Relaxed surfaces of NbCr2O3 (P4/mmm)

Miller indices refer to the conventional cell with roughly a = 4.1 Å, c = 4.1 Å. A slab's termination, or an adsorbate's site, needn't be the most stable one. Unless it was free, the lattice is the bulk crystal's, which may come from another functional.

A (001) slab (4 Cr, 2 Nb and 6 O atoms), relaxed in RPBE with the first 6 atoms held:
12
Lattice="4.0677 0 0 0 4.0677 0 0 0 20.8955" pbc="T T F"
O 2.034 0 6.186
O 0 2.034 6.186
Nb 2.034 2.034 6.308
O 0 0 8.178
Cr 2.034 0 8.178
Cr 0 2.034 8.178
O 2.034 0 10.218
O 0 2.034 10.218
Nb 2.034 2.034 10.162
Cr 2.034 0 12.471
Cr 0 2.034 12.471
O 0 0 12.745

A (001) slab (4 Cr, 2 Nb and 6 O atoms), relaxed in RPBE with the first 6 atoms held:
12
Lattice="4.0677 0 0 0 4.0677 0 0 0 20.8955" pbc="T T F"
O 0 0 5.633
Cr 2.034 0 5.91
Cr 0 2.034 5.91
O 2.034 0 8.178
O 0 2.034 8.178
Nb 2.034 2.034 8.178
O 0 0 10.175
Cr 2.034 0 10.215
Cr 0 2.034 10.215
Nb 2.034 2.034 12.081
O 2.034 0 12.204
O 0 2.034 12.204

A (001) slab with N added as an adsorbate (8 Cr, 1 N, 4 Nb and 12 O atoms), relaxed in RPBE with the first 12 atoms held:
25
Lattice="4.0677 4.0677 0 -4.0677 4.0677 0 0 0 20.8955" pbc="T T F"
O 0 2.034 6.186
O -2.034 4.068 6.186
O 2.034 4.068 6.186
O 0 6.102 6.186
Nb -2.034 2.034 6.308
Nb 2.034 2.034 6.308
O 0 0 8.178
Cr 0 2.034 8.178
Cr -2.034 4.068 8.178
O 0 4.068 8.178
Cr 2.034 4.068 8.178
Cr 0 6.102 8.178
Nb -2.034 2.034 10.202
O 0.004 2.034 10.196
Nb 2.034 2.034 10.189
O -2.034 4.072 10.196
O 2.034 4.064 10.196
O -0.004 6.102 10.196
N -2.034 2.034 12.335
Cr 0.004 2.035 12.654
Cr -2.034 4.072 12.653
Cr 2.034 4.064 12.654
Cr -0.004 6.102 12.654
O 0 0 12.892
O 0 4.068 12.892

A (001) slab (8 Cr, 4 Nb and 12 O atoms), relaxed in RPBE with the first 12 atoms held:
24
Lattice="4.0677 4.0677 0 -4.0677 4.0677 0 0 0 20.8955" pbc="T T F"
O 0 2.034 6.186
O -2.034 4.068 6.186
O 2.034 4.068 6.186
O 0 6.102 6.186
Nb -2.034 2.034 6.308
Nb 2.034 2.034 6.308
O 0 0 8.178
Cr 0 2.034 8.178
Cr -2.034 4.068 8.178
O 0 4.068 8.178
Cr 2.034 4.068 8.178
Cr 0 6.102 8.178
Nb -2.034 2.034 10.158
O 0 2.034 10.215
Nb 2.034 2.034 10.157
O -2.034 4.068 10.215
O 2.034 4.068 10.215
O 0 6.102 10.215
Cr 0 2.035 12.459
Cr -2.034 4.068 12.459
Cr 2.034 4.068 12.459
Cr 0 6.102 12.459
O 0 0 12.736
O 0 4.068 12.736
